Relaxed structures from a DFT study of Cl substituting for Mo at the coincidence interface of tetragonal MoSi2(110) with Ta-terminated WC-type TaN(0001)

They can include metastable forms and reference structures, such as a clean host or a free molecule. Learned potentials proposed many of the starting structures, and made any amorphous part.

A slab (ClMo23N27Si48Ta36), relaxed in r2SCAN with the first 30 atoms held:
135
Lattice="9.0347 0 0 4.4959 7.8367 0 0 0 35.28" pbc="T T F"
N 6.079 0.051 13.647
N 7.564 2.652 13.641
N 10.568 2.676 13.634
N 3.025 5.264 13.631
N 9.002 5.301 13.569
N 3.051 0.059 13.673
N 9.061 0.054 13.688
N 4.552 2.669 13.652
N 6.036 5.262 13.674
Ta 7.537 4.374 15.035
Ta 10.449 4.485 14.988
Ta 9.072 7.039 15.046
Ta 9.118 1.787 15.095
Ta 3.07 1.867 15.096
Ta 4.491 4.326 15.123
Ta 12.073 6.965 15.097
Ta 6.097 1.79 15.19
Ta 6.049 6.993 15.201
Si 8.618 5.545 17.257
Si 1.763 1.58 17.391
Si 4.114 2.877 17.381
Si 8.509 3.006 17.367
Si 4.082 5.661 17.393
Si 10.723 6.897 17.359
Mo 4.014 0.326 17.503
Mo 8.524 0.362 17.492
Mo 10.94 4.186 17.479
Mo 6.291 4.3 17.481
Si 6.278 1.62 17.712
Si 6.337 6.859 17.71
Ta 3.038 1.795 6.507
Ta 6.049 1.796 6.507
Ta 9.061 1.794 6.506
Ta 4.537 4.408 6.507
Ta 7.546 4.408 6.503
Ta 10.56 4.407 6.5
Ta 6.034 7.02 6.509
Ta 9.046 7.021 6.503
Ta 12.059 7.02 6.506
N 0.031 0.053 7.975
N 3.039 0.054 7.974
N 6.055 0.055 7.971
N 1.529 2.664 7.97
N 4.541 2.666 7.975
N 7.552 2.664 7.971
N 3.03 5.279 7.97
N 6.037 5.28 7.973
N 9.05 5.279 7.965
Ta 10.559 4.407 9.349
Ta 3.037 1.795 9.363
Ta 6.049 1.794 9.364
Ta 9.06 1.793 9.361
Ta 4.536 4.407 9.363
Ta 7.545 4.407 9.353
Ta 6.033 7.02 9.369
Ta 9.045 7.021 9.354
Ta 12.058 7.02 9.361
N 0.035 0.051 10.81
N 3.035 0.054 10.807
N 6.056 0.059 10.803
N 1.53 2.661 10.796
N 4.545 2.662 10.811
N 7.548 2.659 10.801
N 3.031 5.279 10.796
N 6.034 5.284 10.806
N 9.047 5.28 10.782
Ta 3.037 1.793 12.238
Ta 6.056 1.791 12.247
Ta 9.066 1.792 12.231
Ta 4.535 4.407 12.24
Ta 7.538 4.409 12.208
Ta 10.551 4.409 12.199
Ta 9.04 7.026 12.212
Ta 12.061 7.015 12.232
Ta 6.034 7.02 12.259
Si 0.653 0.995 19.721
Mo 2.922 2.289 19.73
Mo 7.446 2.316 19.735
Si 5.176 3.615 19.722
Si 9.713 3.608 19.678
Si 2.913 4.903 19.701
Si 7.434 4.912 19.716
Mo 5.154 6.218 19.748
Mo 9.693 6.206 19.701
Si 11.936 7.524 19.728
Si 5.15 0.975 19.788
Si 7.445 7.533 19.79
Mo 4.059 0.328 21.997
Mo 8.569 0.343 21.995
Si 1.805 1.659 21.994
Si 6.325 1.657 22.004
Si 4.029 2.945 21.995
Si 8.562 2.951 21.998
Mo 6.303 4.259 21.993
Mo 10.816 4.265 21.985
Si 4.043 5.567 22.005
Si 8.574 5.566 21.993
Si 6.278 6.863 22.007
Si 10.799 6.856 21.988
Mo 2.927 2.286 24.242
Si 0.664 0.999 24.28
Si 5.164 0.987 24.258
Mo 7.433 2.298 24.251
Si 5.171 3.609 24.28
Si 9.706 3.604 24.253
Si 2.906 4.898 24.253
Si 7.417 4.903 24.259
Mo 5.17 6.22 24.252
Mo 9.679 6.226 24.27
Si 7.436 7.536 24.259
Si 11.952 7.53 24.259
Mo 8.584 0.352 26.514
Si 6.332 1.672 26.481
Si 8.543 2.944 26.527
Mo 10.825 4.248 26.464
Mo 6.285 4.254 26.514
Si 4.057 5.578 26.527
Si 6.261 6.864 26.482
Mo 4.048 0.35 26.57
Si 1.832 1.679 26.621
Si 3.998 2.934 26.621
Si 8.585 5.538 26.554
Si 10.82 6.833 26.554
Si 5.361 0.881 28.656
Mo 7.382 2.28 28.666
Si 9.752 3.509 28.702
Si 2.966 4.811 28.702
Mo 9.747 6.11 28.689
Mo 5.211 6.255 28.667
Si 7.43 7.312 28.656
Si 0.61 1.011 28.802
Si 5.186 3.661 28.802
Si 7.414 4.821 28.815
Si 12.025 7.492 28.815
Cl 8.764 7.811 30.632

A slab (ClMo23N27Si48Ta36), relaxed in r2SCAN with the first 30 atoms held:
135
Lattice="9.0347 0 0 4.4959 7.8367 0 0 0 35.28" pbc="T T F"
N 6.079 0.051 13.647
N 7.564 2.652 13.641
N 10.568 2.676 13.634
N 3.025 5.264 13.631
N 9.002 5.301 13.569
N 3.051 0.059 13.673
N 9.061 0.054 13.688
N 4.552 2.669 13.652
N 6.036 5.262 13.674
Ta 7.537 4.374 15.035
Ta 10.449 4.485 14.988
Ta 9.072 7.039 15.046
Ta 9.118 1.787 15.095
Ta 3.07 1.867 15.096
Ta 4.491 4.326 15.123
Ta 12.073 6.965 15.097
Ta 6.097 1.79 15.19
Ta 6.049 6.993 15.201
Si 8.618 5.545 17.257
Si 1.763 1.58 17.391
Si 4.114 2.877 17.381
Si 8.509 3.006 17.367
Si 4.082 5.661 17.393
Si 10.723 6.897 17.359
Mo 4.014 0.326 17.503
Mo 8.524 0.362 17.492
Mo 10.94 4.186 17.479
Mo 6.291 4.3 17.481
Si 6.278 1.62 17.712
Si 6.337 6.859 17.71
Ta 3.038 1.795 6.507
Ta 6.049 1.796 6.507
Ta 9.061 1.794 6.506
Ta 4.537 4.408 6.507
Ta 7.546 4.408 6.503
Ta 10.56 4.407 6.5
Ta 6.034 7.02 6.509
Ta 9.046 7.021 6.503
Ta 12.059 7.02 6.506
N 0.031 0.053 7.975
N 3.039 0.054 7.974
N 6.055 0.055 7.971
N 1.529 2.664 7.97
N 4.541 2.666 7.975
N 7.552 2.664 7.971
N 3.03 5.279 7.97
N 6.037 5.28 7.973
N 9.05 5.279 7.965
Ta 10.559 4.407 9.349
Ta 3.037 1.795 9.363
Ta 6.049 1.794 9.364
Ta 9.06 1.793 9.361
Ta 4.536 4.407 9.363
Ta 7.545 4.407 9.353
Ta 6.033 7.02 9.369
Ta 9.045 7.021 9.354
Ta 12.058 7.02 9.361
N 0.035 0.051 10.81
N 3.035 0.054 10.807
N 6.056 0.059 10.803
N 1.53 2.661 10.796
N 4.545 2.662 10.811
N 7.548 2.659 10.801
N 3.031 5.279 10.796
N 6.034 5.284 10.806
N 9.047 5.28 10.782
Ta 3.037 1.793 12.238
Ta 6.056 1.791 12.248
Ta 9.066 1.792 12.231
Ta 4.535 4.407 12.24
Ta 7.538 4.409 12.208
Ta 10.551 4.409 12.199
Ta 9.04 7.026 12.212
Ta 12.061 7.015 12.232
Ta 6.034 7.02 12.259
Si 0.653 0.995 19.721
Mo 2.922 2.289 19.73
Mo 7.447 2.315 19.735
Si 5.176 3.615 19.722
Si 9.714 3.608 19.678
Si 2.913 4.902 19.701
Si 7.434 4.912 19.716
Mo 5.154 6.217 19.748
Mo 9.693 6.206 19.701
Si 11.937 7.524 19.728
Si 5.15 0.974 19.788
Si 7.446 7.533 19.79
Mo 4.06 0.328 21.997
Mo 8.569 0.343 21.995
Si 1.806 1.659 21.994
Si 6.325 1.657 22.004
Si 4.029 2.945 21.994
Si 8.563 2.951 21.998
Mo 6.303 4.259 21.993
Mo 10.817 4.264 21.985
Si 4.044 5.567 22.005
Si 8.575 5.566 21.993
Si 6.279 6.862 22.007
Si 10.799 6.856 21.988
Mo 2.927 2.286 24.242
Mo 7.433 2.297 24.25
Si 0.664 0.997 24.281
Si 5.164 0.986 24.258
Si 5.171 3.608 24.279
Si 9.707 3.603 24.252
Si 2.906 4.898 24.253
Si 7.418 4.903 24.259
Mo 5.171 6.219 24.253
Mo 9.68 6.226 24.27
Si 7.436 7.535 24.259
Si 11.953 7.529 24.259
Mo 8.586 0.352 26.514
Si 6.335 1.676 26.475
Si 8.545 2.944 26.526
Mo 10.825 4.248 26.465
Mo 6.286 4.253 26.512
Si 4.057 5.577 26.525
Si 6.264 6.863 26.488
Mo 4.045 0.348 26.57
Si 1.832 1.677 26.619
Si 3.998 2.932 26.623
Si 8.586 5.539 26.555
Si 10.821 6.833 26.555
Si 5.384 0.875 28.623
Mo 7.383 2.279 28.668
Si 9.751 3.507 28.702
Si 2.961 4.811 28.703
Mo 9.746 6.112 28.692
Mo 5.208 6.25 28.664
Si 7.43 7.329 28.69
Si 0.611 1.004 28.805
Si 5.182 3.658 28.797
Si 7.408 4.825 28.806
Si 12.029 7.486 28.824
Cl 8.635 7.72 30.65
